Relaxed structures from a DFT study of an adlayer of PF3 on Al/Rh-terminated RhAl(110)

They can include metastable forms and reference structures, such as a clean host or a free molecule. Learned potentials proposed many of the starting structures, and made any amorphous part.

A slab (Al32F12P4Rh32), relaxed in rev-vdW-DF2 with the first 32 atoms held:
80
Lattice="10.3569 0 0 -3.4523 9.7646 0 0 0 22.5" pbc="T T F"
Rh 0.863 1.221 6
Al 3.452 1.221 6
Rh 6.042 1.221 6
Al 8.631 1.221 6
Al 0 3.662 6
Rh 2.589 3.662 6
Al 5.178 3.662 6
Rh 7.768 3.662 6
Rh -0.863 6.103 6
Al 1.726 6.103 6
Rh 4.315 6.103 6
Al 6.905 6.103 6
Al -1.726 8.544 6
Rh 0.863 8.544 6
Al 3.452 8.544 6
Rh 6.042 8.544 6
Al 0 0 8.114
Rh 2.589 0 8.114
Al 5.178 0 8.114
Rh 7.768 0 8.114
Rh -0.863 2.441 8.114
Al 1.726 2.441 8.114
Rh 4.315 2.441 8.114
Al 6.905 2.441 8.114
Al -1.726 4.882 8.114
Rh 0.863 4.882 8.114
Al 3.452 4.882 8.114
Rh 6.042 4.882 8.114
Rh -2.589 7.324 8.114
Al 0 7.324 8.114
Rh 2.589 7.324 8.114
Al 5.179 7.324 8.114
Rh 0.822 1.249 10.207
Al 3.443 1.207 10.239
Rh 6 1.249 10.207
Al 8.621 1.207 10.239
Rh 2.63 3.632 10.207
Rh 7.809 3.632 10.207
Al 0.011 3.678 10.238
Al 5.19 3.678 10.238
Rh -0.905 6.131 10.207
Al 1.716 6.089 10.239
Rh 4.274 6.131 10.207
Al 6.895 6.089 10.239
Rh 0.904 8.514 10.207
Rh 6.082 8.514 10.207
Al -1.715 8.56 10.238
Al 3.463 8.56 10.238
Rh 2.592 0.004 12.229
Rh 7.771 0.004 12.229
Rh 0.866 4.887 12.228
Rh 6.045 4.887 12.228
Al 1.721 2.442 12.363
Al 6.899 2.442 12.363
Al -1.724 4.878 12.363
Al 3.455 4.878 12.363
Al -0.005 7.324 12.364
Al 5.173 7.324 12.363
Al -3.45 9.76 12.363
Al 1.729 9.76 12.364
Rh -0.862 2.442 12.468
Rh 4.316 2.442 12.468
Rh -2.588 7.325 12.468
Rh 2.59 7.325 12.468
P 4.278 2.39 14.645
P 9.459 2.388 14.645
P 2.553 7.269 14.645
P 7.728 7.272 14.645
F -0.33 1.122 15.41
F 4.827 1.117 15.412
F 2.895 2.501 15.411
F 8.076 2.48 15.413
F -2.087 5.997 15.412
F 3.122 6.003 15.41
F 1.17 7.359 15.412
F 6.346 7.391 15.409
F -0.133 3.485 15.481
F 5.057 3.477 15.481
F -1.846 8.356 15.482
F 3.317 8.366 15.482

A slab (Al32F15P5Rh32), relaxed in rev-vdW-DF2 with the first 32 atoms held:
84
Lattice="10.3569 0 0 -3.4523 9.7646 0 0 0 22.5" pbc="T T F"
Rh 0.863 1.221 6
Al 3.452 1.221 6
Rh 6.042 1.221 6
Al 8.631 1.221 6
Al 0 3.662 6
Rh 2.589 3.662 6
Al 5.178 3.662 6
Rh 7.768 3.662 6
Rh -0.863 6.103 6
Al 1.726 6.103 6
Rh 4.315 6.103 6
Al 6.905 6.103 6
Al -1.726 8.544 6
Rh 0.863 8.544 6
Al 3.452 8.544 6
Rh 6.042 8.544 6
Al 0 0 8.114
Rh 2.589 0 8.114
Al 5.178 0 8.114
Rh 7.768 0 8.114
Rh -0.863 2.441 8.114
Al 1.726 2.441 8.114
Rh 4.315 2.441 8.114
Al 6.905 2.441 8.114
Al -1.726 4.882 8.114
Rh 0.863 4.882 8.114
Al 3.452 4.882 8.114
Rh 6.042 4.882 8.114
Rh -2.589 7.324 8.114
Al 0 7.324 8.114
Rh 2.589 7.324 8.114
Al 5.179 7.324 8.114
Rh 0.897 1.198 10.193
Rh 6.038 1.22 10.245
Al 8.625 1.239 10.228
Al 0.008 3.646 10.23
Rh 7.732 3.691 10.2
Rh -0.811 6.075 10.204
Al 1.745 6.107 10.231
Rh 4.36 6.07 10.205
Al 6.919 6.11 10.216
Al -1.74 8.54 10.216
Al 3.428 8.537 10.228
Rh 0.81 8.575 10.208
Rh 5.992 8.569 10.2
Al 3.449 1.227 10.262
Rh 2.602 3.661 10.255
Al 5.186 3.658 10.271
Rh -0.859 2.438 12.218
Rh -2.577 7.326 12.189
Rh 2.581 7.32 12.22
Al 10.288 0.018 12.292
Al -1.667 4.859 12.303
Al 5.155 7.318 12.31
Al 1.687 9.722 12.347
Al 1.697 2.449 12.361
Al 6.958 2.447 12.359
Al 3.486 4.914 12.375
Al 0.008 7.337 12.351
Rh 4.338 2.432 12.476
Rh 0.897 4.891 12.468
Rh 6.107 4.944 12.494
Rh 4.273 9.743 12.458
Rh -0.937 9.755 12.476
P 0.884 5.095 14.638
P 6.657 5.338 14.595
P 4.21 9.399 14.61
P -1.56 9.674 14.587
P 4.544 2.352 14.659
F -3.061 9.255 14.928
F 7.303 6.708 15.05
F 4.92 8.123 15.232
F 5.975 2.591 15.31
F 7.76 4.432 15.291
F -0.159 6.072 15.322
F 2.829 9.167 15.343
F 1.791 1.26 15.414
F 2.163 5.64 15.389
F 4.297 1.02 15.475
F 8.248 0.704 15.608
F 3.719 3.31 15.6
F 0.613 3.844 15.557
F 5.567 5.285 15.734
F -0.873 8.771 15.675

A slab (Al32F15P5Rh32), relaxed in rev-vdW-DF2 with the first 32 atoms held:
84
Lattice="10.3569 0 0 -3.4523 9.7646 0 0 0 22.5" pbc="T T F"
Rh 0.863 1.221 6
Al 3.452 1.221 6
Rh 6.042 1.221 6
Al 8.631 1.221 6
Al 0 3.662 6
Rh 2.589 3.662 6
Al 5.178 3.662 6
Rh 7.768 3.662 6
Rh -0.863 6.103 6
Al 1.726 6.103 6
Rh 4.315 6.103 6
Al 6.905 6.103 6
Al -1.726 8.544 6
Rh 0.863 8.544 6
Al 3.452 8.544 6
Rh 6.042 8.544 6
Al 0 0 8.114
Rh 2.589 0 8.114
Al 5.178 0 8.114
Rh 7.768 0 8.114
Rh -0.863 2.441 8.114
Al 1.726 2.441 8.114
Rh 4.315 2.441 8.114
Al 6.905 2.441 8.114
Al -1.726 4.882 8.114
Rh 0.863 4.882 8.114
Al 3.452 4.882 8.114
Rh 6.042 4.882 8.114
Rh -2.589 7.324 8.114
Al 0 7.324 8.114
Rh 2.589 7.324 8.114
Al 5.179 7.324 8.114
Rh 0.864 1.219 10.244
Al 3.447 1.24 10.228
Rh 6.039 1.222 10.157
Al 8.633 1.215 10.218
Rh 2.531 3.701 10.216
Al 5.158 3.661 10.228
Rh 7.761 3.654 10.242
Rh -0.822 6.074 10.202
Rh 4.32 6.098 10.238
Al 6.921 6.102 10.229
Al -1.716 8.53 10.232
Al 3.463 8.543 10.212
Rh 6.049 8.542 10.16
Rh 0.872 8.55 10.244
Al -0.016 3.656 10.269
Al 1.726 6.115 10.264
Rh 4.299 2.453 12.222
Rh -2.568 7.31 12.226
Rh 4.319 9.761 12.203
Al 5.209 0.046 12.325
Al 6.845 2.413 12.315
Al 8.592 4.883 12.343
Al 5.258 7.331 12.313
Al -3.415 9.681 12.327
Al 1.713 2.481 12.357
Al 3.426 4.866 12.362
Al -0.016 7.367 12.354
Rh 2.623 0.041 12.454
Rh 9.447 2.358 12.469
Rh 0.818 4.915 12.496
Rh 6.017 4.865 12.461
Rh 2.654 7.361 12.454
P 9.161 1.601 14.524
P 2.765 0.426 14.596
P 5.951 4.665 14.63
P 0.411 5.17 14.646
P 3.144 7.649 14.575
F 9.941 0.256 14.937
F 4.613 8.092 15.003
F 7.753 1.157 15.109
F 1.93 1.62 15.237
F -1.065 4.907 15.172
F 4.14 0.842 15.256
F 4.619 4.181 15.333
F 0.49 6.62 15.3
F 6.906 3.651 15.379
F 3.104 6.394 15.54
F 2.378 8.649 15.518
F 6.245 5.91 15.552
F -1.094 9.081 15.637
F -0.742 2.413 15.796
F 1.189 4.391 15.766

A slab (Al32F18P6Rh32), relaxed in rev-vdW-DF2 with the first 32 atoms held:
88
Lattice="10.3569 0 0 -3.4523 9.7646 0 0 0 22.5" pbc="T T F"
Rh 0.863 1.221 6
Al 3.452 1.221 6
Rh 6.042 1.221 6
Al 8.631 1.221 6
Al 0 3.662 6
Rh 2.589 3.662 6
Al 5.178 3.662 6
Rh 7.768 3.662 6
Rh -0.863 6.103 6
Al 1.726 6.103 6
Rh 4.315 6.103 6
Al 6.905 6.103 6
Al -1.726 8.544 6
Rh 0.863 8.544 6
Al 3.452 8.544 6
Rh 6.042 8.544 6
Al 0 0 8.114
Rh 2.589 0 8.114
Al 5.178 0 8.114
Rh 7.768 0 8.114
Rh -0.863 2.441 8.114
Al 1.726 2.441 8.114
Rh 4.315 2.441 8.114
Al 6.905 2.441 8.114
Al -1.726 4.882 8.114
Rh 0.863 4.882 8.114
Al 3.452 4.882 8.114
Rh 6.042 4.882 8.114
Rh -2.589 7.324 8.114
Al 0 7.324 8.114
Rh 2.589 7.324 8.114
Al 5.179 7.324 8.114
Rh 0.859 1.223 10.249
Al 3.446 1.229 10.201
Rh 6.092 1.183 10.197
Al 5.181 3.649 10.205
Al -0.013 3.671 10.237
Rh 2.543 3.687 10.188
Rh 7.758 3.661 10.243
Rh -0.868 6.113 10.242
Al 1.72 6.124 10.202
Rh 4.36 6.078 10.19
Al 3.463 8.533 10.213
Rh 0.818 8.578 10.197
Al 8.641 1.209 10.252
Al 6.911 6.098 10.26
Rh 6.052 8.537 10.256
Al -1.735 8.553 10.261
Rh 4.321 2.418 12.167
Al 3.429 4.883 12.22
Rh 2.591 7.333 12.186
Al 6.879 2.405 12.317
Al 1.732 2.47 12.324
Al 8.62 4.889 12.319
Al 5.165 7.294 12.323
Al 0.017 7.364 12.326
Al 1.744 9.755 12.282
Al 0.014 0.002 12.376
Rh -0.863 2.459 12.432
Rh 0.891 4.928 12.442
Rh 2.617 0.057 12.479
Rh 5.981 4.832 12.489
Rh -2.57 7.303 12.494
Rh 4.323 9.72 12.495
P 3.048 0.354 14.613
P 9.271 2.693 14.59
P 5.293 4.55 14.572
P 1.234 5.321 14.578
F 3.814 3.966 14.716
P 7.661 7.208 14.685
P 3.963 9.476 14.658
F 2.513 6.102 15.028
F 3.861 1.589 15.151
F 7.864 2.362 15.219
F -1.07 4.131 15.247
F 6.202 0.487 15.307
F 3.636 8.085 15.287
F 7.546 5.828 15.45
F 0.249 6.201 15.438
F 6.434 7.915 15.374
F 0.461 9.028 15.362
F 5.019 5.8 15.493
F 1.871 0.501 15.648
F 1.417 4.126 15.599
F 8.489 0.088 15.748
F -0.178 1.999 15.662
F 5.903 3.645 15.698
F -1.631 7.784 15.68

A slab (Al32F18P6Rh32), relaxed in rev-vdW-DF2 with the first 32 atoms held:
88
Lattice="10.3569 0 0 -3.4523 9.7646 0 0 0 22.5" pbc="T T F"
Rh 0.863 1.221 6
Al 3.452 1.221 6
Rh 6.042 1.221 6
Al 8.631 1.221 6
Al 0 3.662 6
Rh 2.589 3.662 6
Al 5.178 3.662 6
Rh 7.768 3.662 6
Rh -0.863 6.103 6
Al 1.726 6.103 6
Rh 4.315 6.103 6
Al 6.905 6.103 6
Al -1.726 8.544 6
Rh 0.863 8.544 6
Al 3.452 8.544 6
Rh 6.042 8.544 6
Al 0 0 8.114
Rh 2.589 0 8.114
Al 5.178 0 8.114
Rh 7.768 0 8.114
Rh -0.863 2.441 8.114
Al 1.726 2.441 8.114
Rh 4.315 2.441 8.114
Al 6.905 2.441 8.114
Al -1.726 4.882 8.114
Rh 0.863 4.882 8.114
Al 3.452 4.882 8.114
Rh 6.042 4.882 8.114
Rh -2.589 7.324 8.114
Al 0 7.324 8.114
Rh 2.589 7.324 8.114
Al 5.179 7.324 8.114
Al 3.44 1.232 10.213
Rh 6.085 1.188 10.197
Al 5.184 3.642 10.202
Rh 2.544 3.687 10.19
Rh 7.771 3.653 10.242
Rh -0.855 6.104 10.243
Al 1.722 6.117 10.205
Rh 4.36 6.079 10.188
Al 6.916 6.094 10.238
Al 3.457 8.537 10.201
Rh 6.045 8.543 10.249
Rh 0.811 8.582 10.197
Rh 0.852 1.228 10.257
Al 8.639 1.213 10.261
Al -0.008 3.668 10.259
Al -1.738 8.557 10.252
Rh 4.312 2.432 12.186
Al 3.473 4.882 12.219
Rh 2.582 7.348 12.167
Al 5.158 0.011 12.282
Al 6.885 2.403 12.326
Al 1.737 2.472 12.323
Al -1.718 4.878 12.319
Al 5.171 7.297 12.325
Al 0.023 7.361 12.317
Al 10.341 0 12.376
Rh 6.011 4.839 12.444
Rh 7.766 7.307 12.433
Rh 2.579 0.046 12.496
Rh 9.472 2.465 12.493
Rh 0.922 4.935 12.488
Rh 4.286 9.71 12.48
P 5.657 4.454 14.58
P 1.603 5.228 14.573
P -2.382 7.081 14.593
P 3.847 9.425 14.614
P 2.931 0.295 14.659
P -0.765 2.571 14.684
F 3.079 5.818 14.719
F 4.373 3.676 15.022
F -0.982 7.416 15.234
F 3.033 8.193 15.157
F 6.427 0.756 15.348
F 3.258 1.689 15.283
F 7.95 5.648 15.259
F 0.686 9.284 15.318
F 0.458 1.871 15.384
F -0.656 3.958 15.438
F 6.633 3.577 15.453
F 1.874 3.984 15.502
F 5.466 5.654 15.594
F 8.521 2.003 15.676
F 0.985 6.139 15.689
F 7.057 7.784 15.65
F 5.016 9.289 15.659
F -1.603 9.692 15.743

A slab (Al32F18P6Rh32), relaxed in rev-vdW-DF2 with the first 32 atoms held:
88
Lattice="10.3569 0 0 -3.4523 9.7646 0 0 0 22.5" pbc="T T F"
Rh 0.863 1.221 6
Al 3.452 1.221 6
Rh 6.042 1.221 6
Al 8.631 1.221 6
Al 0 3.662 6
Rh 2.589 3.662 6
Al 5.178 3.662 6
Rh 7.768 3.662 6
Rh -0.863 6.103 6
Al 1.726 6.103 6
Rh 4.315 6.103 6
Al 6.905 6.103 6
Al -1.726 8.544 6
Rh 0.863 8.544 6
Al 3.452 8.544 6
Rh 6.042 8.544 6
Al 0 0 8.114
Rh 2.589 0 8.114
Al 5.178 0 8.114
Rh 7.768 0 8.114
Rh -0.863 2.441 8.114
Al 1.726 2.441 8.114
Rh 4.315 2.441 8.114
Al 6.905 2.441 8.114
Al -1.726 4.882 8.114
Rh 0.863 4.882 8.114
Al 3.452 4.882 8.114
Rh 6.042 4.882 8.114
Rh -2.589 7.324 8.114
Al 0 7.324 8.114
Rh 2.589 7.324 8.114
Al 5.179 7.324 8.114
Rh 6.041 1.221 10.144
Al 3.441 1.224 10.207
Al 8.641 1.218 10.207
Al -0.019 3.669 10.245
Rh 2.532 3.694 10.209
Al 5.161 3.663 10.2
Rh 7.755 3.66 10.238
Rh -0.864 6.104 10.249
Al 1.718 6.117 10.247
Rh 4.315 6.104 10.226
Al 6.912 6.09 10.248
Al -1.709 8.538 10.246
Rh 0.874 8.547 10.238
Al 3.468 8.543 10.2
Rh 6.098 8.512 10.209
Rh 0.863 1.221 10.254
Rh 7.776 0.005 12.176
Rh 4.306 2.436 12.175
Al 5.222 0.046 12.293
Al 6.86 2.396 12.294
Al 1.699 2.491 12.337
Al 3.413 4.89 12.291
Al 8.6 4.858 12.345
Al 5.215 7.317 12.293
Al 0.028 7.35 12.345
Al -3.428 9.718 12.335
Rh 2.636 0.011 12.441
Rh 9.445 2.433 12.44
Rh 5.976 4.833 12.454
Rh 0.846 4.914 12.474
Rh -2.575 7.294 12.48
Rh 2.652 7.374 12.455
P 2.801 0.774 14.484
P 9.275 1.679 14.486
F 2.107 2.265 14.546
F 9.96 0.189 14.56
P 5.568 4.396 14.567
P 3.043 7.822 14.569
P 0.774 5.02 14.672
P -2.518 7.194 14.68
F 4.207 3.705 14.983
F 4.394 8.524 14.994
F 4.145 1.146 15.22
F 7.923 1.32 15.215
F 7.886 5.759 15.339
F 0.72 6.459 15.323
F 6.51 3.452 15.415
F -0.481 4.475 15.441
F 2.086 8.767 15.4
F -1.271 7.745 15.46
F 5.434 5.55 15.632
F 3.169 6.677 15.645
F 1.839 4.435 15.667
F 6.762 7.783 15.66
F 2.043 0.338 15.796
F -0.33 2.122 15.8

A slab (Al32F18P6Rh32), relaxed in rev-vdW-DF2 with the first 32 atoms held:
88
Lattice="10.3569 0 0 -3.4523 9.7646 0 0 0 22.5" pbc="T T F"
Rh 0.863 1.221 6
Al 3.452 1.221 6
Rh 6.042 1.221 6
Al 8.631 1.221 6
Al 0 3.662 6
Rh 2.589 3.662 6
Al 5.178 3.662 6
Rh 7.768 3.662 6
Rh -0.863 6.103 6
Al 1.726 6.103 6
Rh 4.315 6.103 6
Al 6.905 6.103 6
Al -1.726 8.544 6
Rh 0.863 8.544 6
Al 3.452 8.544 6
Rh 6.042 8.544 6
Al 0 0 8.114
Rh 2.589 0 8.114
Al 5.178 0 8.114
Rh 7.768 0 8.114
Rh -0.863 2.441 8.114
Al 1.726 2.441 8.114
Rh 4.315 2.441 8.114
Al 6.905 2.441 8.114
Al -1.726 4.882 8.114
Rh 0.863 4.882 8.114
Al 3.452 4.882 8.114
Rh 6.042 4.882 8.114
Rh -2.589 7.324 8.114
Al 0 7.324 8.114
Rh 2.589 7.324 8.114
Al 5.179 7.324 8.114
Rh 0.849 1.216 10.242
Al 3.432 1.221 10.243
Al 8.617 1.228 10.212
Rh 5.993 1.26 10.196
Rh 2.596 3.655 10.247
Rh 7.776 3.663 10.245
Rh -0.805 6.061 10.202
Al 1.744 6.1 10.241
Rh 4.319 6.111 10.237
Al 6.914 6.094 10.206
Al -1.723 8.537 10.207
Rh 0.85 8.545 10.235
Rh 6.039 8.544 10.154
Al 3.441 8.56 10.201
Al 0.012 3.643 10.258
Al 5.175 3.677 10.253
Rh 7.746 0.007 12.181
Rh -2.576 7.306 12.172
Al 5.153 0.027 12.28
Al 1.721 2.401 12.341
Al 6.895 2.451 12.303
Al -1.677 4.884 12.321
Al 3.495 4.907 12.335
Al -0.006 7.295 12.326
Al 5.186 7.378 12.295
Al 6.835 9.722 12.292
Rh 2.602 7.373 12.439
Rh 4.309 2.438 12.46
Rh 9.461 2.397 12.516
Rh 0.901 4.879 12.452
Rh 6.079 4.942 12.476
Rh -0.914 9.716 12.469
P 6.556 5.566 14.535
P -1.579 9.3 14.524
P 4.612 2.355 14.632
P 1.213 4.625 14.6
P 2.612 7.912 14.566
P 9.107 2.041 14.673
F -3.197 9.203 14.662
F 8.088 5.687 14.949
F 2.63 9.455 14.918
F 1.641 3.161 15.049
F 6.097 6.999 15.032
F 8.235 0.801 15.105
F 6.121 2.369 15.106
F -1.242 7.975 15.308
F 2.416 5.319 15.362
F 1.325 7.604 15.441
F 4.211 1.138 15.535
F 8.375 3.168 15.498
F 4.09 3.456 15.621
F 3.692 7.508 15.635
F 0.137 4.876 15.718
F 1.988 0.476 15.775
F -0.16 1.79 15.779
F 6.123 4.843 15.864

A slab (Al32F21P7Rh32), relaxed in rev-vdW-DF2 with the first 32 atoms held:
92
Lattice="10.3569 0 0 -3.4523 9.7646 0 0 0 22.5" pbc="T T F"
Rh 0.863 1.221 6
Al 3.452 1.221 6
Rh 6.042 1.221 6
Al 8.631 1.221 6
Al 0 3.662 6
Rh 2.589 3.662 6
Al 5.178 3.662 6
Rh 7.768 3.662 6
Rh -0.863 6.103 6
Al 1.726 6.103 6
Rh 4.315 6.103 6
Al 6.905 6.103 6
Al -1.726 8.544 6
Rh 0.863 8.544 6
Al 3.452 8.544 6
Rh 6.042 8.544 6
Al 0 0 8.114
Rh 2.589 0 8.114
Al 5.178 0 8.114
Rh 7.768 0 8.114
Rh -0.863 2.441 8.114
Al 1.726 2.441 8.114
Rh 4.315 2.441 8.114
Al 6.905 2.441 8.114
Al -1.726 4.882 8.114
Rh 0.863 4.882 8.114
Al 3.452 4.882 8.114
Rh 6.042 4.882 8.114
Rh -2.589 7.324 8.114
Al 0 7.324 8.114
Rh 2.589 7.324 8.114
Al 5.179 7.324 8.114
Al 3.432 1.227 10.232
Al 8.636 1.231 10.21
Rh 6.002 1.263 10.193
Rh 2.576 3.656 10.24
Al 5.158 3.67 10.234
Rh 7.772 3.653 10.246
Rh -0.838 6.072 10.229
Al 1.73 6.099 10.242
Rh 4.301 6.118 10.216
Al 6.913 6.092 10.217
Al -1.712 8.536 10.22
Rh 0.861 8.543 10.209
Rh 6.087 8.523 10.183
Al 3.454 8.561 10.191
Rh 0.848 1.222 10.252
Al 0 3.645 10.278
Al 5.154 0.03 12.221
Rh 7.789 0.026 12.159
Al 1.714 2.432 12.342
Al 6.91 2.449 12.314
Al 8.646 4.805 12.315
Al 3.42 4.896 12.287
Al 0.061 7.316 12.283
Al 5.195 7.399 12.257
Al 6.864 9.732 12.318
Rh 5.972 4.93 12.375
Rh -2.525 7.269 12.352
Rh 2.617 7.406 12.433
Rh -0.892 9.745 12.418
Rh 4.313 2.421 12.454
Rh 0.897 4.876 12.498
Rh 9.471 2.392 12.613
P 5.511 5.44 14.472
P -2.039 6.789 14.451
P 2.735 8.116 14.539
P 2.13 0.064 14.593
P 4.729 2.248 14.634
F 3.188 9.641 14.596
P 1.11 4.832 14.712
F 8.293 5.195 14.668
P 9.219 2.085 14.826
F -0.498 6.943 14.834
F 5.601 7.024 14.773
F 6.296 2.4 14.876
F 3.99 5.327 14.895
F -2.881 9.553 14.9
F 2.222 1.478 15.257
F 2.061 3.733 15.277
F 1.402 8.329 15.33
F 8.66 0.717 15.362
F 4.594 0.903 15.438
F 1.746 5.986 15.581
F 8.33 3.017 15.725
F 0.071 2.12 15.832
F -0.042 4.594 15.759
F 3.572 7.709 15.811
F 4.324 3.116 15.886
F 6.087 5 15.873
F 7.807 7.113 15.911
F -0.854 9.091 15.908

A slab (Al32F21P7Rh32), relaxed in rev-vdW-DF2 with the first 32 atoms held:
92
Lattice="10.3569 0 0 -3.4523 9.7646 0 0 0 22.5" pbc="T T F"
Rh 0.863 1.221 6
Al 3.452 1.221 6
Rh 6.042 1.221 6
Al 8.631 1.221 6
Al 0 3.662 6
Rh 2.589 3.662 6
Al 5.178 3.662 6
Rh 7.768 3.662 6
Rh -0.863 6.103 6
Al 1.726 6.103 6
Rh 4.315 6.103 6
Al 6.905 6.103 6
Al -1.726 8.544 6
Rh 0.863 8.544 6
Al 3.452 8.544 6
Rh 6.042 8.544 6
Al 0 0 8.114
Rh 2.589 0 8.114
Al 5.178 0 8.114
Rh 7.768 0 8.114
Rh -0.863 2.441 8.114
Al 1.726 2.441 8.114
Rh 4.315 2.441 8.114
Al 6.905 2.441 8.114
Al -1.726 4.882 8.114
Rh 0.863 4.882 8.114
Al 3.452 4.882 8.114
Rh 6.042 4.882 8.114
Rh -2.589 7.324 8.114
Al 0 7.324 8.114
Rh 2.589 7.324 8.114
Al 5.179 7.324 8.114
Rh 0.846 1.239 10.237
Al 3.435 1.222 10.234
Rh 5.995 1.239 10.171
Al 8.626 1.236 10.188
Al 5.164 3.65 10.228
Rh 7.77 3.667 10.207
Rh -0.841 6.102 10.247
Rh 4.312 6.093 10.232
Al 6.927 6.096 10.223
Al -1.722 8.53 10.23
Rh 0.876 8.53 10.232
Al 3.46 8.534 10.195
Rh 6.088 8.513 10.187
Al -0.004 3.671 10.258
Rh 2.583 3.668 10.262
Al 1.739 6.108 10.262
Rh 7.769 0.018 12.143
Al 5.241 7.328 12.245
Al 6.899 2.408 12.254
Al 1.699 2.495 12.333
Al -1.72 4.876 12.327
Al 3.437 4.879 12.35
Al 0.046 7.343 12.335
Al 1.751 9.74 12.264
Rh -0.926 9.754 12.337
Al 6.828 9.758 12.265
Rh 6.048 4.846 12.354
Rh 4.368 2.337 12.464
Rh 9.41 2.478 12.451
Rh 0.882 4.928 12.507
Rh -2.551 7.267 12.483
Rh 2.684 7.39 12.5
F 0.161 0.191 14.418
P 1.799 0.43 14.4
F 1.708 2.072 14.496
P 5.534 4.938 14.47
P 4.563 1.874 14.631
P 8.984 2.275 14.63
F 3.907 4.814 14.574
P 3.285 7.906 14.591
P 0.917 5.089 14.714
P -2.362 7.192 14.71
F 4.775 8.465 14.694
F 4.138 0.406 15.102
F 8.265 1.008 15.212
F 8.001 3.332 15.243
F 5.582 6.326 15.199
F 5.989 1.786 15.273
F -0.939 7.619 15.278
F 1.137 6.503 15.377
F -0.373 4.784 15.547
F 7.916 5.818 15.474
F 2.646 9.037 15.463
F 1.866 4.292 15.68
F -0.316 2.334 15.809
F 5.795 4.16 15.813
F 3.404 6.928 15.826
F 7.197 7.992 15.819
F 3.842 2.56 15.859
F 1.87 0.302 15.977

A slab (Al32F24P8Rh32), relaxed in rev-vdW-DF2 with the first 32 atoms held:
96
Lattice="10.3569 0 0 -3.4523 9.7646 0 0 0 22.5" pbc="T T F"
Rh 0.863 1.221 6
Al 3.452 1.221 6
Rh 6.042 1.221 6
Al 8.631 1.221 6
Al 0 3.662 6
Rh 2.589 3.662 6
Al 5.178 3.662 6
Rh 7.768 3.662 6
Rh -0.863 6.103 6
Al 1.726 6.103 6
Rh 4.315 6.103 6
Al 6.905 6.103 6
Al -1.726 8.544 6
Rh 0.863 8.544 6
Al 3.452 8.544 6
Rh 6.042 8.544 6
Al 0 0 8.114
Rh 2.589 0 8.114
Al 5.178 0 8.114
Rh 7.768 0 8.114
Rh -0.863 2.441 8.114
Al 1.726 2.441 8.114
Rh 4.315 2.441 8.114
Al 6.905 2.441 8.114
Al -1.726 4.882 8.114
Rh 0.863 4.882 8.114
Al 3.452 4.882 8.114
Rh 6.042 4.882 8.114
Rh -2.589 7.324 8.114
Al 0 7.324 8.114
Rh 2.589 7.324 8.114
Al 5.179 7.324 8.114
Rh 0.89 1.207 10.203
Al 3.464 1.236 10.246
Rh 6.049 1.218 10.245
Al 8.625 1.201 10.213
Al 0.005 3.668 10.227
Rh 2.602 3.668 10.237
Al 5.181 3.655 10.23
Rh 7.761 3.663 10.164
Rh -0.862 6.099 10.242
Al 1.714 6.101 10.224
Rh 4.31 6.104 10.168
Al 6.911 6.106 10.216
Al 3.458 8.547 10.231
Rh 6.049 8.529 10.241
Rh 0.837 8.57 10.204
Al -1.728 8.531 10.251
Rh 9.426 2.435 12.158
Rh 6.035 4.917 12.181
Rh 2.571 7.318 12.181
Rh 2.568 0.021 12.336
Al 1.688 2.514 12.256
Al 6.887 2.458 12.323
Al -1.718 4.864 12.301
Al 3.459 4.881 12.304
Al -0.005 7.322 12.322
Al 5.156 7.318 12.315
Al 6.876 9.737 12.287
Al 1.772 9.761 12.302
Rh 4.362 2.411 12.56
Rh 0.883 4.902 12.555
Rh -2.548 7.274 12.568
Rh 4.368 9.727 12.576
F 1.357 2.207 14.163
P 1.884 0.599 14.35
F 1.749 9.394 14.314
F 0.286 0.165 14.358
F 8.576 4.539 14.361
F 3.729 5.068 14.377
F 9.16 2.279 14.713
P 4.337 2.452 14.818
P 7.819 3.135 14.788
F 6.017 5.251 14.844
F 2.242 7.148 14.771
P 7.78 7.247 14.799
P 0.908 8.038 14.76
P 4.353 9.731 14.839
P 0.856 4.844 14.873
P 4.766 6.249 14.855
F 6.839 1.073 15.528
F -0.073 6.002 15.522
F 6.464 7.828 15.546
F 3.092 3.068 15.575
F -1.598 8.209 15.63
F 4.33 1.172 15.757
F 5.37 3.204 15.764
F 0.253 3.711 15.787
F 3.773 8.57 15.754
F 8.937 0.257 15.91
F 1.852 0.815 15.931
F 1.983 5.135 15.947
F 7.924 6.14 15.925
F 7.892 3.424 16.339
F 0.946 8.367 16.309
F 4.469 6.092 16.398
